Relaxed point defects in NaTl4In5Se10 (I4/mcm)

Each is one defect in a periodic cell, named by the atoms that it adds and removes. Nearby atoms may have rearranged, and its site needn't be the most stable one. Unless it was free, the lattice is the bulk crystal's, which may come from another functional.

Na in place of one In atom (In39Na9Se80Tl32, charge -2), relaxed in r2SCAN+rVV10:
160
Lattice="0 15.9837 0 15.9837 0 0 3.9959 3.9959 -17.1394" pbc="T T T"
Se 14.582 5.377 -17.136
Se 10.606 6.584 -17.135
Se 18.582 6.578 -17.099
Se 5.386 9.385 -17.114
Se 14.585 13.383 -17.127
Se 10.604 14.587 -17.128
Se 18.587 14.587 -17.136
Se 13.39 17.39 -17.118
Se 9.397 18.583 -17.128
Se 17.377 18.58 -17.137
In 7.984 4.007 -15.411
Tl 11.979 4.017 -15.398
In 15.986 3.992 -15.414
Tl 4.065 4.071 -15.357
Tl 7.911 7.922 -15.376
In 11.99 7.992 -15.404
Tl 16.071 8.058 -15.368
Tl 3.926 11.901 -15.368
In 8 11.989 -15.427
Tl 11.995 11.96 -15.407
In 15.999 11.973 -15.413
In 4.001 15.982 -15.404
Tl 7.978 15.996 -15.416
In 11.994 15.986 -15.403
Tl 16.018 15.979 -15.405
In 3.996 7.987 -15.321
Se 5.492 6.504 -13.844
Se 18.489 9.473 -13.842
Se 9.387 5.398 -13.69
Se 17.371 5.382 -13.681
Se 13.401 6.608 -13.687
Se 10.581 9.374 -13.686
Se 6.613 10.599 -13.695
Se 14.595 10.584 -13.691
Se 9.387 13.382 -13.695
Se 17.386 13.381 -13.691
Se 5.392 14.579 -13.687
Se 13.392 14.591 -13.684
Se 10.592 17.375 -13.683
Se 18.594 17.383 -13.685
Se 6.599 18.582 -13.69
Se 14.6 18.585 -13.682
In 7.986 4.004 -11.965
Tl 11.993 4.036 -11.987
Tl 3.98 4.246 -11.957
Tl 7.752 8.009 -11.963
In 11.992 7.991 -11.968
Tl 16.221 7.973 -11.954
Tl 4.015 11.75 -11.968
In 8.003 11.993 -11.954
Tl 11.992 11.955 -11.995
In 15.995 11.977 -11.966
In 4 15.979 -11.967
Tl 7.953 15.981 -11.988
In 11.992 15.982 -11.961
Tl 16.02 15.981 -11.981
In 15.982 3.989 -11.939
Na 4 7.996 -11.942
Se 13.406 9.396 -10.25
Se 5.397 17.404 -10.251
Se 9.4 2.593 -10.246
Se 17.38 2.564 -10.223
Se 6.578 5.412 -10.236
Se 14.552 5.383 -10.223
Se 10.575 6.587 -10.25
Se 9.43 10.597 -10.238
Se 17.409 10.573 -10.237
Se 6.606 13.418 -10.236
Se 14.582 13.386 -10.245
Se 2.602 14.559 -10.25
Se 10.584 14.571 -10.243
Se 13.398 17.396 -10.241
Se 2.481 6.472 -10.067
Se 5.518 9.514 -10.071
In 3.999 7.994 -8.667
In 7.988 4.002 -8.561
Na 11.993 4.004 -8.567
Na 3.869 4.117 -8.576
Na 16.106 7.858 -8.575
In 11.99 7.991 -8.578
Na 7.871 8.129 -8.586
Na 4.165 11.866 -8.585
In 7.998 11.986 -8.556
Na 11.981 11.981 -8.577
In 15.998 11.978 -8.561
In 3.998 15.984 -8.578
Na 7.985 15.979 -8.573
In 11.99 15.984 -8.565
Na 15.992 15.99 -8.564
In 15.986 3.992 -8.543
Se 6.589 2.581 -6.883
Se 14.562 2.564 -6.875
Se 9.403 5.402 -6.881
Se 5.41 6.582 -6.914
Se 13.396 6.576 -6.889
Se 2.587 9.401 -6.911
Se 10.576 9.409 -6.9
Se 14.58 10.573 -6.884
Se 9.419 13.418 -6.887
Se 17.392 13.4 -6.881
Se 5.422 14.573 -6.901
Se 13.405 14.57 -6.891
Se 2.582 17.385 -6.888
Se 10.574 17.393 -6.889
Se 17.356 5.366 -6.805
Se 6.632 10.611 -6.816
In 7.998 3.989 -5.165
In 4.002 7.992 -5.214
Tl 7.975 7.978 -5.159
In 11.983 7.996 -5.183
Tl 3.996 11.968 -5.166
In 15.982 11.988 -5.166
In 4.004 15.975 -5.183
In 11.987 15.979 -5.173
Tl 4.007 4.009 -5.135
Tl 11.986 3.998 -5.113
In 15.948 3.954 -5.118
Tl 16.001 7.986 -5.128
In 8.037 12.027 -5.133
Tl 12.008 11.984 -5.145
Tl 7.99 15.99 -5.136
Tl 15.992 15.966 -5.107
Se 5.401 1.389 -3.46
Se 2.622 6.606 -3.453
Se 10.577 6.606 -3.461
Se 5.393 9.389 -3.468
Se 13.377 9.399 -3.46
Se 2.62 14.563 -3.462
Se 10.593 14.579 -3.452
Se 13.37 1.382 -3.435
Se 1.388 2.585 -3.4
Se 9.392 2.6 -3.434
Se 6.599 5.382 -3.444
Se 14.57 5.368 -3.398
Se 1.4 10.596 -3.446
Se 9.412 10.606 -3.414
Se 6.608 13.396 -3.415
Se 14.587 13.375 -3.434
Tl 3.98 4.012 -1.667
In 7.991 3.994 -1.715
In 15.976 3.981 -1.671
In 4.012 8.003 -1.734
Tl 7.986 7.997 -1.722
In 11.961 8.017 -1.746
Tl 16.012 7.971 -1.676
Tl 4.002 11.97 -1.717
In 8.004 11.995 -1.701
Tl 11.993 11.984 -1.699
In 15.989 11.98 -1.715
In 4.023 15.954 -1.746
Tl 8 15.987 -1.706
In 11.975 15.967 -1.714
Tl 15.976 15.988 -1.655
Tl 11.993 3.971 -1.647
Se 13.361 6.622 -0.05
Se 2.626 1.364 -0.048
Se 9.373 5.404 0
Se 5.402 6.606 -0.012
Se 2.61 9.387 -0.011
Se 1.405 13.373 0
